Relaxed surfaces of SnZrO4 (P2/c)

Miller indices refer to the conventional cell with roughly a = 4.9 Å, b = 5.7 Å, c = 5.3 Å, beta = 90.3°. A slab's termination, or an adsorbate's site, needn't be the most stable one. Unless it was free, the lattice is the bulk crystal's, which may come from another functional.

A (11-1) slab (32 O, 8 Sn and 8 Zr atoms), relaxed in r2SCAN:
48
Lattice="7.2669 0 0 -3.3757 6.7262 0 0 0 26.5061" pbc="T T F"
O -0.406 4.872 7.559
O 4.616 2.667 7.923
O 2.38 4.624 7.858
O 0.682 2.239 8.425
Sn 2.732 2.799 8.506
Zr 1.007 5.882 8.518
O 2.75 0.694 8.643
Zr -1.059 3.472 8.754
Sn 0.815 0.289 9.119
O 6.052 0.365 9.36
O -2.378 5.076 9.603
O 0.456 4.773 10.05
O 2.945 3.05 10.504
O 5.758 2.846 10.813
O 0.825 0.876 11.063
Sn 6.034 0.95 11.439
Zr 4.401 4.333 11.496
O 4.023 0.471 11.56
O 2.76 5.603 11.836
Zr 2.458 1.745 12.028
Sn 0.741 5.134 12.01
O -1.29 5.238 12.477
O 1.004 3.235 12.64
O 3.841 3.019 13.047
O 6.286 1.235 13.459
O 1.856 1.019 13.867
O 0.775 5.743 14.029
Zr 0.403 2.51 14.478
Sn -1.257 5.846 14.496
O 3.992 5.377 14.67
O -1.163 3.783 14.946
Zr 2.351 6.647 15.01
Sn 4.093 3.305 15.067
O 2.036 3.379 15.443
O 4.369 1.409 15.693
O -0.085 1.204 16.002
O -0.972 6.207 16.456
O 1.863 5.905 16.903
O 4.075 3.889 17.146
Sn 2.046 3.965 17.387
Zr 3.919 0.783 17.752
O 0.11 3.56 17.863
Sn 0.128 1.455 18
Zr -1.523 5.099 17.988
O 2.178 2.016 18.081
O 5.511 1.587 18.583
O -2.895 6.357 18.648
O -0.109 6.109 18.947

A (111) slab (32 O, 8 Sn and 8 Zr atoms), relaxed in r2SCAN:
48
Lattice="7.0541 0 0 3.2615 6.7823 0 0 0 26.6531" pbc="T T F"
O 7.987 6.319 7.762
O 0.682 0.096 7.885
O 5.608 4.293 7.946
O 2.431 3.754 8.461
Sn 5.938 0.856 8.614
Zr 7.433 4.595 8.626
O 7.294 2.378 8.82
Sn 4.028 5.044 8.881
Zr 2.135 1.547 8.987
O 4.272 1.757 9.406
O 5.607 6.407 9.744
O 9.662 6.22 10.03
O 7.367 4.531 10.67
O 4.47 4.259 10.81
O 2.13 2.159 10.958
Zr 4.208 2.344 11.491
O 6.203 1.787 11.614
Sn 5.847 5.675 11.616
O 4.102 0.22 11.957
Zr 9.333 6.373 12.03
Sn 7.707 3.069 12.058
O 4.301 6.552 12.563
O 9.182 4.449 12.749
O 6.323 4.29 13.078
O 3.992 2.492 13.575
O 1.134 2.334 13.904
O 6.014 0.231 14.09
Zr 0.982 0.409 14.623
Sn 2.609 3.713 14.595
O 6.214 6.563 14.696
Sn 4.469 1.107 15.037
O 4.113 4.995 15.039
Zr 6.107 4.438 15.162
O 8.185 4.624 15.695
O 5.845 2.523 15.843
O 2.949 2.252 15.983
O 0.654 0.562 16.623
O 4.708 0.375 16.909
O 6.043 5.025 17.247
Zr 8.181 5.235 17.666
Sn 6.287 1.738 17.772
O 3.021 4.405 17.833
Zr 2.882 2.187 18.027
Sn 4.377 5.926 18.039
O 7.885 3.028 18.192
O 4.708 2.489 18.707
O 9.633 6.686 18.768
O 2.329 0.463 18.891

A (11-1) slab (48 O, 12 Sn and 12 Zr atoms), relaxed in r2SCAN with the first 24 atoms held:
72
Lattice="7.2669 0 0 -3.3757 6.7262 0 0 0 32.5026" pbc="T T F"
O 6.308 1.256 13.496
O 1.874 1.03 13.866
O 0.78 5.72 14.034
Zr 0.457 2.542 14.539
Sn -1.231 5.853 14.507
O 4.025 5.371 14.603
O -1.165 3.77 14.901
Sn 4.091 3.288 14.997
Zr 2.403 6.6 14.965
O 2.08 3.421 15.47
O 4.362 1.385 15.639
O -0.072 1.158 16.008
O -0.959 6.143 16.495
O 1.874 5.917 16.864
O 4.156 3.881 17.032
Zr 3.833 0.702 17.537
Sn 2.145 4.013 17.505
O 0.134 3.531 17.602
O 2.21 1.93 17.899
Sn 0.2 1.449 17.996
Zr -1.488 4.76 17.964
O 5.455 1.581 18.469
O -2.905 6.271 18.637
O -0.072 6.045 19.006
O -0.418 4.883 7.561
O 4.602 2.673 7.92
O 2.367 4.636 7.858
O 0.667 2.247 8.419
Sn 2.718 2.81 8.505
Zr 0.995 5.894 8.523
O 2.732 0.703 8.654
Zr -1.072 3.479 8.751
Sn 0.791 0.299 9.116
O 6.034 0.374 9.373
O -2.391 5.085 9.596
O 0.451 4.775 10.049
O 2.932 3.065 10.5
O 5.755 2.859 10.815
O 0.807 0.879 11.062
Sn 6.027 0.971 11.471
Zr 4.401 4.355 11.491
O 4.022 0.475 11.572
O 2.754 5.616 11.858
Zr 2.442 1.744 12.011
Sn 0.737 5.128 12.008
O -1.287 5.257 12.468
O 1.009 3.234 12.661
O 3.845 3.008 13.007
O 2.391 4.293 19.495
O -2.04 4.068 19.841
O 0.256 2.044 20.034
Sn 5.499 2.174 20.495
Zr 3.794 5.558 20.491
O 3.482 1.686 20.645
O 5.59 0.101 20.931
Zr 1.835 2.946 21.012
Sn 0.209 6.331 21.032
O -1.838 6.422 21.44
O 0.481 4.443 21.688
O 3.303 4.236 22.003
O 5.785 2.527 22.453
O 1.36 2.217 22.906
O 3.578 0.201 23.129
Sn 1.554 0.276 23.387
Zr 0.041 3.823 23.752
O 3.504 6.598 23.849
Zr 5.24 1.408 23.98
Sn 3.518 4.491 23.998
O -1.698 5.055 24.084
O 3.869 2.665 24.645
O 1.634 4.628 24.583
O -0.613 2.419 24.942
